Relaxed structures from a DFT study of an adlayer of MeCp on Si-terminated PtSi(011) (axes b < a < c)

They can include metastable forms and reference structures, such as a clean host or a free molecule. Learned potentials proposed many of the starting structures, and made any amorphous part.

A slab (C24H28Pt48Si48), relaxed in rev-vdW-DF2 with the first 48 atoms held:
148
Lattice="13.2958 0 0 -5.9615 11.8844 0 0 0 27.5" pbc="T T F"
Si 6.135 1.099 6
Si 12.101 1.52 6
Si 1.321 4.07 6
Si 7.286 4.491 6
Si -3.494 7.041 6
Si 2.472 7.462 6
Si 4.988 10.012 6
Si -2.342 10.433 6
Pt 3.877 0.831 6.859
Pt 8.06 2.352 6.859
Pt -0.938 3.802 6.859
Pt 3.245 5.323 6.859
Pt 7.544 6.773 6.859
Pt -1.569 8.294 6.859
Pt 2.729 9.744 6.859
Pt 6.912 11.265 6.859
Pt 10.164 0.376 7.21
Pt 1.167 1.826 7.21
Pt 5.35 3.347 7.21
Pt 9.648 4.797 7.21
Pt 0.535 6.318 7.21
Pt 4.834 7.768 7.21
Pt -4.279 9.289 7.21
Pt 0.019 10.739 7.21
Si 7.906 0.108 8.069
Si 10.422 2.658 8.069
Si 3.091 3.079 8.069
Si 5.607 5.629 8.069
Si -1.723 6.051 8.069
Si 0.793 8.601 8.069
Si 6.758 9.022 8.069
Si -4.021 11.572 8.069
Si 4.608 0.151 9.099
Si 7.124 2.701 9.099
Si -0.206 3.122 9.099
Si 2.31 5.672 9.099
Si 8.275 6.093 9.099
Si -2.505 8.643 9.099
Si 3.461 9.065 9.099
Si 5.977 11.615 9.099
Pt 0.567 0.984 9.958
Pt 4.866 2.433 9.958
Pt 9.049 3.955 9.958
Pt 0.051 5.405 9.958
Pt 4.234 6.926 9.958
Pt 8.533 8.376 9.958
Pt -0.58 9.897 9.958
Pt 3.719 11.347 9.958
Pt 6.946 0.468 10.255
Pt 11.177 1.956 10.255
Pt 2.122 3.437 10.27
Pt 6.361 4.905 10.31
Pt -2.688 6.413 10.267
Pt 1.534 7.892 10.254
Pt 5.784 9.372 10.256
Pt -3.27 10.877 10.271
Si 2.856 1.297 11.09
Si 8.924 1.654 11.081
Si -1.95 4.262 11.091
Si 4.11 4.629 11.069
Si 6.531 7.23 11.084
Si -0.713 7.599 11.1
Si 1.716 10.2 11.101
Si 7.769 10.571 11.096
Si -0.456 1.18 12.282
Si 5.524 1.686 12.303
Si 8.053 4.215 12.266
Si 0.653 4.578 12.276
Si 3.173 7.139 12.271
Si 9.22 7.616 12.28
Si -1.587 10.158 12.27
Si 4.342 10.511 12.29
Pt 10.477 0.945 12.983
Pt 10.022 5.418 13.042
Pt 0.833 6.888 13.018
Pt 5.189 8.305 12.991
Pt -3.908 9.918 13.05
Pt 0.388 11.361 13.024
Pt 1.509 2.386 13.055
Pt 2.963 4.851 13.123
Pt 3.591 0.448 13.204
Pt 7.83 1.94 13.192
Pt -1.266 3.335 13.215
Pt 5.776 4.014 13.169
Pt 7.295 6.41 13.193
Pt -1.8 7.899 13.232
Pt 2.403 9.289 13.242
Pt 6.63 10.791 13.223
Si 1.309 0.15 14.107
Si 3.756 2.746 14.067
Si 9.762 3.187 14.114
Si -1.052 5.71 14.095
Si 4.903 6.114 14.075
Si 7.499 8.682 14.098
Si 0.131 9.139 14.114
Si 2.627 11.66 14.07
C 5.619 4.019 15.413
C -1.346 3.41 15.454
C 2.294 9.414 15.497
C 6.729 10.732 15.463
H 6.634 3.745 15.714
H -0.66 2.621 15.777
C 4.52 3.037 15.82
C -0.938 4.844 15.834
H 2.98 8.635 15.847
C 2.679 10.867 15.842
H 5.723 11.003 15.798
C 10.497 3.248 15.921
C 5.135 5.411 15.871
C 0.828 9.259 15.925
C 7.22 9.345 15.902
C -5.449 11.715 15.858
H 0.088 4.933 16.227
H 0.149 0.77 16.306
H 4.885 2.09 16.254
H 3.671 10.976 16.311
H 10.276 2.281 16.409
H 5.92 6.006 16.373
H 6.453 8.716 16.391
H -1.619 10.685 16.389
H 1.724 2.769 16.513
H 0.593 8.321 16.458
H -3.752 7.774 16.551
C 1.522 11.385 16.625
C 3.576 3.827 16.674
H 8.124 4.891 16.702
C 3.917 5.134 16.682
C -2.037 5.312 16.726
C 8.445 9.595 16.715
C 0.488 10.515 16.654
C -4.528 10.907 16.707
C 10.216 4.453 16.756
H 7.448 0.514 17.033
H 3.344 5.918 17.183
H -2.02 6.282 17.228
C -0.874 10.744 17.204
H -3.65 11.332 17.195
C 2.383 3.186 17.297
C -4.106 8.467 17.337
C 8.908 4.647 17.443
H -0.963 11.729 17.686
H 2.675 2.342 17.945
H 1.798 3.899 17.895
H -3.237 8.812 17.913
H -1.147 9.969 17.94
H 8.583 3.73 17.962
H 8.536 7.88 18.004
H 8.946 5.467 18.171

A slab (C24H28Pt48Si48), relaxed in rev-vdW-DF2 with the first 48 atoms held:
148
Lattice="13.2958 0 0 -5.9615 11.8844 0 0 0 27.5" pbc="T T F"
Si 6.135 1.099 6
Si 12.101 1.52 6
Si 1.321 4.07 6
Si 7.286 4.491 6
Si -3.494 7.041 6
Si 2.472 7.462 6
Si 4.988 10.012 6
Si -2.342 10.433 6
Pt 3.877 0.831 6.859
Pt 8.06 2.352 6.859
Pt -0.938 3.802 6.859
Pt 3.245 5.323 6.859
Pt 7.544 6.773 6.859
Pt -1.569 8.294 6.859
Pt 2.729 9.744 6.859
Pt 6.912 11.265 6.859
Pt 10.164 0.376 7.21
Pt 1.167 1.826 7.21
Pt 5.35 3.347 7.21
Pt 9.648 4.797 7.21
Pt 0.535 6.318 7.21
Pt 4.834 7.768 7.21
Pt -4.279 9.289 7.21
Pt 0.019 10.739 7.21
Si 7.906 0.108 8.069
Si 10.422 2.658 8.069
Si 3.091 3.079 8.069
Si 5.607 5.629 8.069
Si -1.723 6.051 8.069
Si 0.793 8.601 8.069
Si 6.758 9.022 8.069
Si -4.021 11.572 8.069
Si 4.608 0.151 9.099
Si 7.124 2.701 9.099
Si -0.206 3.122 9.099
Si 2.31 5.672 9.099
Si 8.275 6.093 9.099
Si -2.505 8.643 9.099
Si 3.461 9.065 9.099
Si 5.977 11.615 9.099
Pt 0.567 0.984 9.958
Pt 4.866 2.433 9.958
Pt 9.049 3.955 9.958
Pt 0.051 5.405 9.958
Pt 4.234 6.926 9.958
Pt 8.533 8.376 9.958
Pt -0.58 9.897 9.958
Pt 3.719 11.347 9.958
Pt 6.944 0.473 10.261
Pt 11.168 1.946 10.259
Pt 2.129 3.444 10.261
Pt 6.353 4.917 10.259
Pt -2.685 6.415 10.261
Pt 1.539 7.888 10.259
Pt 5.796 9.386 10.261
Pt -3.276 10.859 10.259
Si 2.86 1.29 11.082
Si 8.914 1.657 11.107
Si -1.955 4.261 11.082
Si 4.1 4.627 11.107
Si 6.527 7.232 11.082
Si -0.715 7.599 11.107
Si 1.713 10.203 11.081
Si 7.767 10.57 11.107
Si -0.472 1.2 12.272
Si 5.486 1.608 12.29
Si 8.009 4.171 12.272
Si 0.672 4.579 12.29
Si 3.195 7.142 12.272
Si 9.153 7.55 12.29
Si -1.62 10.113 12.273
Si 4.339 10.521 12.29
Pt 10.461 0.934 13.013
Pt 1.52 2.403 13.01
Pt 5.647 3.905 13.014
Pt 10.002 5.374 13.01
Pt 0.832 6.876 13.014
Pt 5.188 8.345 13.009
Pt -3.982 9.847 13.014
Pt 0.373 11.316 13.009
Pt 3.541 0.365 13.2
Pt 7.793 1.929 13.229
Pt -1.274 3.336 13.2
Pt 2.979 4.9 13.229
Pt 7.208 6.308 13.201
Pt -1.835 7.871 13.229
Pt 2.394 9.278 13.2
Pt 6.646 10.842 13.229
Si 1.273 0.178 14.127
Si 3.731 2.74 14.088
Si 9.754 3.149 14.127
Si -1.083 5.71 14.088
Si 4.94 6.121 14.128
Si 7.398 8.682 14.088
Si 0.126 9.091 14.127
Si 2.585 11.653 14.087
C 3.488 0.456 15.436
C -1.327 3.426 15.437
C 7.155 6.399 15.437
C 2.342 9.369 15.436
H -0.576 2.682 15.708
H 7.907 5.655 15.709
H 3.093 8.625 15.706
H -1.722 11.596 15.707
C 3.812 1.905 15.836
C -1.003 4.875 15.837
C 7.478 7.848 15.837
C 2.666 10.818 15.836
C 2.064 0.195 15.923
C 10.545 3.165 15.923
C 5.731 6.138 15.923
C 0.917 9.108 15.922
H 4.823 2.031 16.262
H 0.008 5.002 16.263
H 8.489 7.975 16.263
H 3.676 10.944 16.261
H 10.379 2.16 16.352
H 5.566 5.133 16.353
H 0.752 8.103 16.352
H -4.063 11.074 16.353
C 2.682 2.299 16.733
C -2.134 5.27 16.733
C 6.347 8.242 16.732
C 1.535 11.212 16.732
C 1.727 1.344 16.809
C 10.207 4.314 16.808
C 5.393 7.287 16.808
C 0.58 10.257 16.808
H -0.391 1.033 17.047
H 8.089 4.004 17.044
H 3.275 6.977 17.044
H -1.538 9.947 17.045
H 7.448 0.295 17.239
H 2.634 3.267 17.239
H -2.183 6.238 17.238
H 6.298 9.211 17.238
C 0.489 1.337 17.642
C 8.968 4.307 17.64
C 4.154 7.279 17.641
C -0.658 10.25 17.641
H 0.283 2.316 18.096
H 8.762 5.286 18.095
H 3.949 8.258 18.096
H -0.863 11.229 18.096
H 0.581 0.593 18.452
H 9.059 3.562 18.45
H 4.245 6.534 18.45
H -0.566 9.505 18.451

A slab (C24H28Pt48Si48), relaxed in rev-vdW-DF2 with the first 48 atoms held:
148
Lattice="13.2958 0 0 -5.9615 11.8844 0 0 0 27.5" pbc="T T F"
Si 6.135 1.099 6
Si 12.101 1.52 6
Si 1.321 4.07 6
Si 7.286 4.491 6
Si -3.494 7.041 6
Si 2.472 7.462 6
Si 4.988 10.012 6
Si -2.342 10.433 6
Pt 3.877 0.831 6.859
Pt 8.06 2.352 6.859
Pt -0.938 3.802 6.859
Pt 3.245 5.323 6.859
Pt 7.544 6.773 6.859
Pt -1.569 8.294 6.859
Pt 2.729 9.744 6.859
Pt 6.912 11.265 6.859
Pt 10.164 0.376 7.21
Pt 1.167 1.826 7.21
Pt 5.35 3.347 7.21
Pt 9.648 4.797 7.21
Pt 0.535 6.318 7.21
Pt 4.834 7.768 7.21
Pt -4.279 9.289 7.21
Pt 0.019 10.739 7.21
Si 7.906 0.108 8.069
Si 10.422 2.658 8.069
Si 3.091 3.079 8.069
Si 5.607 5.629 8.069
Si -1.723 6.051 8.069
Si 0.793 8.601 8.069
Si 6.758 9.022 8.069
Si -4.021 11.572 8.069
Si 4.608 0.151 9.099
Si 7.124 2.701 9.099
Si -0.206 3.122 9.099
Si 2.31 5.672 9.099
Si 8.275 6.093 9.099
Si -2.505 8.643 9.099
Si 3.461 9.065 9.099
Si 5.977 11.615 9.099
Pt 0.567 0.984 9.958
Pt 4.866 2.433 9.958
Pt 9.049 3.955 9.958
Pt 0.051 5.405 9.958
Pt 4.234 6.926 9.958
Pt 8.533 8.376 9.958
Pt -0.58 9.897 9.958
Pt 3.719 11.347 9.958
Pt 6.942 0.466 10.257
Pt 11.18 1.957 10.254
Pt 2.121 3.438 10.264
Pt 6.363 4.903 10.307
Pt -2.683 6.413 10.272
Pt 1.536 7.901 10.261
Pt 5.787 9.367 10.26
Pt -3.269 10.882 10.26
Si 2.86 1.298 11.078
Si 8.928 1.651 11.073
Si -1.942 4.263 11.092
Si 4.112 4.628 11.061
Si 6.532 7.227 11.087
Si -0.696 7.591 11.129
Si 1.685 10.208 11.101
Si 7.768 10.573 11.11
Si -0.453 1.181 12.291
Si 5.546 1.669 12.306
Si 8.062 4.212 12.269
Si 0.67 4.6 12.272
Si 3.191 7.147 12.271
Si 9.243 7.609 12.276
Si -1.543 10.136 12.284
Si 4.362 10.506 12.298
Pt 10.483 0.939 12.985
Pt 1.52 2.394 13.036
Pt 10.031 5.41 13.047
Pt 5.194 8.309 13.034
Pt -3.891 9.918 13.006
Pt 2.985 4.854 13.118
Pt 0.871 6.898 13.06
Pt 0.407 11.352 13.099
Pt 3.611 0.439 13.175
Pt 7.847 1.926 13.177
Pt -1.252 3.346 13.213
Pt 5.788 4.007 13.167
Pt 7.305 6.413 13.191
Pt -1.789 7.884 13.24
Pt 2.389 9.309 13.179
Pt 6.648 10.797 13.262
Si 1.335 0.16 14.082
Si 3.767 2.732 14.052
Si 9.781 3.179 14.114
Si -1.035 5.712 14.11
Si 4.92 6.105 14.083
Si 7.534 8.683 14.094
Si 2.645 11.629 14.114
Si 0.134 9.11 14.209
C 5.628 4.003 15.406
C -1.338 3.405 15.458
C 6.846 10.715 15.517
H 3.953 8.925 15.646
H 6.642 3.735 15.716
H -0.657 2.609 15.779
C 4.529 3.016 15.807
C -0.923 4.835 15.844
C 10.505 3.251 15.926
C 5.139 5.394 15.873
C 7.373 9.329 15.918
H 5.848 10.967 15.891
C -5.324 11.709 15.861
C 2.877 11.581 16.079
H 9.868 0.052 16.242
H 4.893 2.067 16.235
H 0.105 4.922 16.234
H 7.652 1.64 16.312
H -3.556 7.764 16.307
H 0.294 0.748 16.356
H 10.282 2.294 16.428
H 5.923 5.984 16.383
C 7.721 0.575 16.528
H 1.728 2.752 16.5
H 6.654 8.696 16.467
C 3.466 9.07 16.627
C -4.629 9.58 16.616
C 2.546 10.24 16.632
C -4.32 10.896 16.605
C 3.585 3.8 16.666
H 8.137 4.904 16.696
C 3.923 5.106 16.683
C -2.017 5.307 16.737
C 10.226 4.459 16.758
H 2.925 8.144 16.873
H -3.387 11.312 16.992
C -3.799 8.46 17.131
C 0.814 11.678 17.124
H 3.351 5.882 17.195
H -1.989 6.271 17.249
C 1.295 10.314 17.188
C 2.392 3.156 17.287
C 8.917 4.659 17.441
H 4.273 9.202 17.372
H 5.806 0.131 17.491
H -2.854 8.817 17.567
H 0.762 9.481 17.647
H 2.683 2.303 17.923
H 1.813 3.864 17.895
H 8.954 7.875 17.892
H 8.588 3.746 17.963
H 8.956 5.483 18.166

A slab (C30H35Pt48Si48), relaxed in rev-vdW-DF2 with the first 48 atoms held:
161
Lattice="13.2958 0 0 -5.9615 11.8844 0 0 0 27.5" pbc="T T F"
Si 6.135 1.099 6
Si 12.101 1.52 6
Si 1.321 4.07 6
Si 7.286 4.491 6
Si -3.494 7.041 6
Si 2.472 7.462 6
Si 4.988 10.012 6
Si -2.342 10.433 6
Pt 3.877 0.831 6.859
Pt 8.06 2.352 6.859
Pt -0.938 3.802 6.859
Pt 3.245 5.323 6.859
Pt 7.544 6.773 6.859
Pt -1.569 8.294 6.859
Pt 2.729 9.744 6.859
Pt 6.912 11.265 6.859
Pt 10.164 0.376 7.21
Pt 1.167 1.826 7.21
Pt 5.35 3.347 7.21
Pt 9.648 4.797 7.21
Pt 0.535 6.318 7.21
Pt 4.834 7.768 7.21
Pt -4.279 9.289 7.21
Pt 0.019 10.739 7.21
Si 7.906 0.108 8.069
Si 10.422 2.658 8.069
Si 3.091 3.079 8.069
Si 5.607 5.629 8.069
Si -1.723 6.051 8.069
Si 0.793 8.601 8.069
Si 6.758 9.022 8.069
Si -4.021 11.572 8.069
Si 4.608 0.151 9.099
Si 7.124 2.701 9.099
Si -0.206 3.122 9.099
Si 2.31 5.672 9.099
Si 8.275 6.093 9.099
Si -2.505 8.643 9.099
Si 3.461 9.065 9.099
Si 5.977 11.615 9.099
Pt 0.567 0.984 9.958
Pt 4.866 2.433 9.958
Pt 9.049 3.955 9.958
Pt 0.051 5.405 9.958
Pt 4.234 6.926 9.958
Pt 8.533 8.376 9.958
Pt -0.58 9.897 9.958
Pt 3.719 11.347 9.958
Pt -2.696 6.416 10.235
Pt -3.269 10.87 10.24
Pt 6.952 0.474 10.276
Pt 11.164 1.954 10.275
Pt 2.128 3.448 10.281
Pt 6.363 4.923 10.262
Pt 1.539 7.886 10.263
Pt 5.791 9.377 10.266
Si 2.853 1.3 11.045
Si 8.929 1.648 11.136
Si -1.954 4.264 11.067
Si 4.125 4.619 11.092
Si 6.521 7.229 11.101
Si -0.704 7.585 11.091
Si 1.726 10.2 11.097
Si 7.769 10.568 11.095
Si -0.446 1.169 12.286
Si 5.552 1.649 12.286
Si 8.036 4.181 12.303
Si 0.714 4.558 12.282
Si 3.199 7.105 12.307
Si 9.184 7.57 12.276
Si -1.562 10.109 12.261
Si 4.342 10.518 12.302
Pt 10.028 5.394 12.955
Pt 0.855 6.851 13.039
Pt 5.178 8.304 13.029
Pt -3.911 9.881 12.975
Pt 0.409 11.349 13.047
Pt 3.601 0.396 13.092
Pt 10.499 0.928 13.075
Pt 1.553 2.368 13.07
Pt -1.232 3.345 13.144
Pt 5.713 3.934 13.072
Pt 3.013 4.821 13.185
Pt 7.23 6.355 13.213
Pt -1.795 7.84 13.203
Pt 2.403 9.273 13.23
Pt 6.645 10.776 13.237
Pt 7.852 1.943 13.278
Si 1.342 0.132 14.039
Si 3.813 2.694 14.116
Si 9.843 3.158 14.131
Si -1.082 5.627 14.116
Si 7.524 8.651 14.09
Si 0.114 9.117 14.103
Si 2.615 11.63 14.14
Si 4.955 6.079 14.163
C 2.266 9.327 15.461
C 6.893 10.714 15.497
H 1.821 6.418 15.603
H 4.199 0.997 15.744
H 9.527 5.971 15.759
H 2.924 8.52 15.797
C -5.29 11.715 15.824
C 4.138 2.09 15.937
C 10.261 5.187 15.917
C 0.795 9.198 15.91
C 7.432 9.343 15.899
C 2.704 10.736 15.878
H 5.89 10.957 15.861
C 9.946 3.782 16.091
H 4.824 4.778 16.108
C -1.601 5.384 16.077
C 4.796 5.886 16.09
H 6.362 2.472 16.174
H 0.322 0.778 16.259
H 11.038 1.08 16.332
H -3.231 8 16.273
H 3.732 10.779 16.28
H 0.562 8.236 16.396
H 6.711 8.718 16.447
H 8.96 3.525 16.505
H 2.1 4.906 16.459
H -1.269 6.336 16.519
C 5.373 2.548 16.625
C 2.193 6 16.558
H 6.998 6.233 16.566
C -4.577 9.61 16.608
C -4.292 10.93 16.602
H 1.994 2.218 16.725
C 11.18 3.184 16.694
C -1.119 4.099 16.659
C 3.601 6.39 16.839
C 5.961 6.436 16.835
C 0.564 10.387 16.773
C 1.637 11.209 16.816
C 3.051 2.408 16.908
H -0.085 3.923 16.957
H -3.386 11.372 17.024
H 8.104 1.397 17.083
C -3.705 8.521 17.127
C 11.234 1.777 17.168
H -0.36 10.551 17.333
H 1.526 6.335 17.369
H 12.211 1.535 17.607
C 7.783 0.524 17.676
H 9.026 7.766 17.699
H -2.899 8.915 17.764
H 10.462 1.59 17.931
C 5.057 3.042 17.855
C 4.051 7.173 17.865
C 5.501 7.205 17.86
C 3.607 2.96 18.018
H 6.862 0.791 18.21
H 8.58 0.335 18.416
H 7.026 3.608 18.526
H 3.415 7.674 18.597
H 6.113 7.744 18.585
H 3.069 3.307 18.901
C 5.987 3.59 18.888
H 5.709 4.619 19.163
H 5.956 2.985 19.809

A slab (C30H35Pt48Si48), relaxed in rev-vdW-DF2 with the first 48 atoms held:
161
Lattice="13.2958 0 0 -5.9615 11.8844 0 0 0 27.5" pbc="T T F"
Si 6.135 1.099 6
Si 12.101 1.52 6
Si 1.321 4.07 6
Si 7.286 4.491 6
Si -3.494 7.041 6
Si 2.472 7.462 6
Si 4.988 10.012 6
Si -2.342 10.433 6
Pt 3.877 0.831 6.859
Pt 8.06 2.352 6.859
Pt -0.938 3.802 6.859
Pt 3.245 5.323 6.859
Pt 7.544 6.773 6.859
Pt -1.569 8.294 6.859
Pt 2.729 9.744 6.859
Pt 6.912 11.265 6.859
Pt 10.164 0.376 7.21
Pt 1.167 1.826 7.21
Pt 5.35 3.347 7.21
Pt 9.648 4.797 7.21
Pt 0.535 6.318 7.21
Pt 4.834 7.768 7.21
Pt -4.279 9.289 7.21
Pt 0.019 10.739 7.21
Si 7.906 0.108 8.069
Si 10.422 2.658 8.069
Si 3.091 3.079 8.069
Si 5.607 5.629 8.069
Si -1.723 6.051 8.069
Si 0.793 8.601 8.069
Si 6.758 9.022 8.069
Si -4.021 11.572 8.069
Si 4.608 0.151 9.099
Si 7.124 2.701 9.099
Si -0.206 3.122 9.099
Si 2.31 5.672 9.099
Si 8.275 6.093 9.099
Si -2.505 8.643 9.099
Si 3.461 9.065 9.099
Si 5.977 11.615 9.099
Pt 0.567 0.984 9.958
Pt 4.866 2.433 9.958
Pt 9.049 3.955 9.958
Pt 0.051 5.405 9.958
Pt 4.234 6.926 9.958
Pt 8.533 8.376 9.958
Pt -0.58 9.897 9.958
Pt 3.719 11.347 9.958
Pt -3.269 10.869 10.248
Pt 6.949 0.473 10.272
Pt 11.174 1.948 10.269
Pt 2.128 3.443 10.272
Pt 6.365 4.925 10.257
Pt -2.713 6.397 10.313
Pt 1.543 7.887 10.259
Pt 5.794 9.379 10.263
Si 2.852 1.298 11.049
Si 8.933 1.649 11.101
Si -1.953 4.261 11.066
Si 4.129 4.617 11.086
Si 6.527 7.228 11.096
Si -0.705 7.588 11.08
Si 1.723 10.204 11.087
Si 7.775 10.565 11.094
Si -0.435 1.166 12.276
Si 5.537 1.66 12.284
Si 8.07 4.205 12.323
Si 0.72 4.558 12.266
Si 3.219 7.106 12.3
Si 9.193 7.577 12.279
Si -1.558 10.145 12.26
Si 4.351 10.517 12.293
Pt 0.865 6.872 13.012
Pt 5.197 8.306 13.016
Pt -3.903 9.889 12.998
Pt 0.41 11.36 13.05
Pt 3.598 0.412 13.108
Pt 10.511 0.928 13.06
Pt 1.551 2.372 13.069
Pt -1.227 3.343 13.116
Pt 5.723 3.946 13.069
Pt 7.842 1.927 13.218
Pt 3.009 4.823 13.17
Pt 10.047 5.46 13.188
Pt 7.243 6.364 13.21
Pt -1.786 7.897 13.184
Pt 2.418 9.278 13.205
Pt 6.648 10.776 13.228
Si 1.334 0.141 14.055
Si 3.81 2.713 14.116
Si 9.835 3.088 14.087
Si -0.969 5.652 14.065
Si 4.963 6.083 14.14
Si 7.524 8.665 14.108
Si 0.14 9.125 14.096
Si 2.624 11.633 14.122
C 10.16 5.308 15.441
C 2.308 9.336 15.429
C 6.841 10.742 15.487
H 2.985 8.535 15.732
H 4.063 1.042 15.801
H 9.445 6.073 15.752
H 5.83 10.994 15.823
C -5.352 11.75 15.831
C 9.822 3.874 15.858
C -1.668 5.537 15.862
C 0.852 9.157 15.895
C 7.37 9.376 15.916
C 2.716 10.748 15.862
C 4.075 2.143 15.953
C 4.685 5.915 16.047
H 4.865 4.821 16.102
H 0.247 0.819 16.245
H 6.32 2.397 16.177
H 2.409 5.903 16.167
H 8.836 3.761 16.342
H 0.654 8.167 16.348
H 3.744 10.808 16.265
H -1.499 6.508 16.363
H -3.331 8.013 16.401
H 6.63 8.753 16.44
H 10.869 1.27 16.546
C 5.338 2.555 16.62
C 3.346 6.275 16.584
C -4.378 10.974 16.648
H 1.943 2.454 16.721
C 11.001 3.409 16.664
C -1.31 4.331 16.652
C -4.663 9.653 16.663
H 6.716 6.555 16.848
C 0.601 10.322 16.784
C 1.644 11.181 16.813
C 3.01 2.578 16.903
C 5.632 6.64 16.931
H 8.057 1.383 17.076
H -0.331 4.195 17.118
H -3.485 11.421 17.093
C -3.809 8.571 17.227
C 11.046 2.061 17.299
H -0.32 10.453 17.357
C 3.51 7.124 17.635
C 7.76 0.503 17.671
H 12.017 1.873 17.778
C 5.054 3.131 17.822
H 8.906 7.842 17.816
C 4.933 7.36 17.857
H -3.008 8.976 17.863
C 3.601 3.149 17.985
H 10.259 1.955 18.063
H 6.835 0.746 18.209
H 2.713 7.578 18.227
H 8.566 0.338 18.407
H 7.057 3.599 18.463
H 3.085 3.579 18.845
C 6.02 3.684 18.819
H 5.172 9.293 18.779
C 5.481 8.244 18.932
H 5.815 4.748 19.017
H 6.579 8.219 18.959
H 5.944 3.153 19.783
H 5.106 7.946 19.924

A slab (C30H35Pt48Si48), relaxed in rev-vdW-DF2 with the first 48 atoms held:
161
Lattice="13.2958 0 0 -5.9615 11.8844 0 0 0 27.5" pbc="T T F"
Si 6.135 1.099 6
Si 12.101 1.52 6
Si 1.321 4.07 6
Si 7.286 4.491 6
Si -3.494 7.041 6
Si 2.472 7.462 6
Si 4.988 10.012 6
Si -2.342 10.433 6
Pt 3.877 0.831 6.859
Pt 8.06 2.352 6.859
Pt -0.938 3.802 6.859
Pt 3.245 5.323 6.859
Pt 7.544 6.773 6.859
Pt -1.569 8.294 6.859
Pt 2.729 9.744 6.859
Pt 6.912 11.265 6.859
Pt 10.164 0.376 7.21
Pt 1.167 1.826 7.21
Pt 5.35 3.347 7.21
Pt 9.648 4.797 7.21
Pt 0.535 6.318 7.21
Pt 4.834 7.768 7.21
Pt -4.279 9.289 7.21
Pt 0.019 10.739 7.21
Si 7.906 0.108 8.069
Si 10.422 2.658 8.069
Si 3.091 3.079 8.069
Si 5.607 5.629 8.069
Si -1.723 6.051 8.069
Si 0.793 8.601 8.069
Si 6.758 9.022 8.069
Si -4.021 11.572 8.069
Si 4.608 0.151 9.099
Si 7.124 2.701 9.099
Si -0.206 3.122 9.099
Si 2.31 5.672 9.099
Si 8.275 6.093 9.099
Si -2.505 8.643 9.099
Si 3.461 9.065 9.099
Si 5.977 11.615 9.099
Pt 0.567 0.984 9.958
Pt 4.866 2.433 9.958
Pt 9.049 3.955 9.958
Pt 0.051 5.405 9.958
Pt 4.234 6.926 9.958
Pt 8.533 8.376 9.958
Pt -0.58 9.897 9.958
Pt 3.719 11.347 9.958
Pt -2.695 6.416 10.236
Pt -3.269 10.869 10.241
Pt 6.95 0.475 10.278
Pt 11.164 1.954 10.275
Pt 2.127 3.446 10.278
Pt 6.363 4.923 10.264
Pt 1.539 7.886 10.267
Pt 5.792 9.377 10.264
Si 2.854 1.298 11.046
Si 8.928 1.649 11.136
Si -1.954 4.265 11.068
Si 4.125 4.618 11.087
Si 6.524 7.229 11.101
Si -0.702 7.583 11.094
Si 1.722 10.203 11.092
Si 7.769 10.568 11.097
Si -0.449 1.165 12.286
Si 5.552 1.645 12.287
Si 8.037 4.182 12.304
Si 0.711 4.556 12.28
Si 3.202 7.103 12.305
Si 9.19 7.567 12.277
Si -1.559 10.103 12.265
Si 4.347 10.522 12.298
Pt 10.031 5.391 12.959
Pt 5.183 8.304 13.02
Pt -3.908 9.879 12.975
Pt 3.602 0.395 13.094
Pt 10.497 0.93 13.074
Pt 1.548 2.363 13.062
Pt -1.233 3.345 13.146
Pt 5.71 3.932 13.072
Pt 0.864 6.844 13.051
Pt 0.405 11.344 13.056
Pt 3.008 4.818 13.175
Pt 7.234 6.354 13.218
Pt -1.788 7.835 13.207
Pt 2.408 9.273 13.213
Pt 6.647 10.772 13.242
Pt 7.848 1.946 13.278
Si 1.341 0.129 14.042
Si 3.804 2.695 14.11
Si 9.843 3.157 14.133
Si -1.073 5.625 14.123
Si 4.957 6.081 14.145
Si 7.53 8.648 14.092
Si 0.129 9.1 14.11
Si 2.612 11.635 14.135
C 2.306 9.332 15.436
C 6.896 10.703 15.504
H 2.983 8.531 15.736
H 4.074 1.019 15.789
H 9.521 5.96 15.766
C -5.287 11.706 15.829
C 4.069 2.119 15.946
C 10.26 5.181 15.925
C 0.851 9.155 15.907
C 7.439 9.331 15.904
C 2.718 10.742 15.869
H 5.894 10.943 15.873
C 9.951 3.774 16.097
H 4.843 4.808 16.101
C -1.604 5.381 16.085
C 4.699 5.908 16.055
H 6.307 2.397 16.207
H 2.428 5.972 16.21
H 0.328 0.767 16.267
H 11.062 1.077 16.321
H -3.212 8.002 16.257
H 3.748 10.8 16.265
H 0.658 8.167 16.365
H 8.966 3.511 16.51
H -1.273 6.335 16.526
H 6.718 8.705 16.451
C 5.317 2.543 16.635
C 3.383 6.313 16.613
C -4.568 9.601 16.609
C -4.286 10.922 16.604
H 1.923 2.401 16.681
C 11.187 3.179 16.696
C -1.115 4.098 16.663
H 6.764 6.479 16.821
C 0.604 10.321 16.796
C 1.649 11.178 16.823
C 2.985 2.539 16.88
C 5.684 6.6 16.922
H -0.078 3.927 16.958
H -3.38 11.365 17.024
H 8.071 1.377 17.082
C -3.685 8.514 17.117
C 11.245 1.77 17.164
H -0.316 10.455 17.37
H 12.218 1.529 17.612
C 7.766 0.501 17.68
C 3.593 7.158 17.659
H 9.056 7.751 17.687
C 5.006 3.114 17.833
H -2.879 8.91 17.752
H 10.465 1.573 17.916
C 5.026 7.345 17.858
C 3.55 3.117 17.971
H 6.839 0.751 18.211
H 2.821 7.641 18.262
H 8.566 0.334 18.423
H 6.993 3.596 18.513
H 3.016 3.539 18.824
C 5.949 3.672 18.849
H 5.354 9.272 18.767
H 6.718 8.143 18.936
C 5.621 8.212 18.922
H 5.733 4.734 19.045
H 5.859 3.138 19.81
H 5.247 7.934 19.92
